Relaxed structures: Cu6Sn5 with Ag on 1 of 12 Cu sites

The cell and atoms relaxed within their starting symmetry. The learned potential PET-MAD chose the sites of any additives.

The crystal (AgCu11Sn10), relaxed in r2SCAN:
{"group": "P-1", "cell": {"a": 6.633, "b": 6.649, "c": 9.89, "alpha": 82.89, "beta": 82.46, "gamma": 66.92}, "sites": [["Ag", "1a", 0, 0, 0], ["Cu", "1b", 0, 0, 0.5], ["Cu", "2i", 0.1637, 0.8355, 0.2523], ["Cu", "2i", 0.193, 0.2016, 0.1143], ["Cu", "2i", 0.1972, 0.1916, 0.6066], ["Cu", "2i", 0.3807, 0.4204, 0.2046], ["Cu", "2i", 0.4253, 0.3739, 0.6993], ["Sn", "2i", 0.0575, 0.3786, 0.8527], ["Sn", "2i", 0.1983, 0.8014, 0.7389], ["Sn", "2i", 0.2262, 0.5545, 0.4701], ["Sn", "2i", 0.3725, 0.0554, 0.3572], ["Sn", "2i", 0.4613, 0.7615, 0.0359]]}
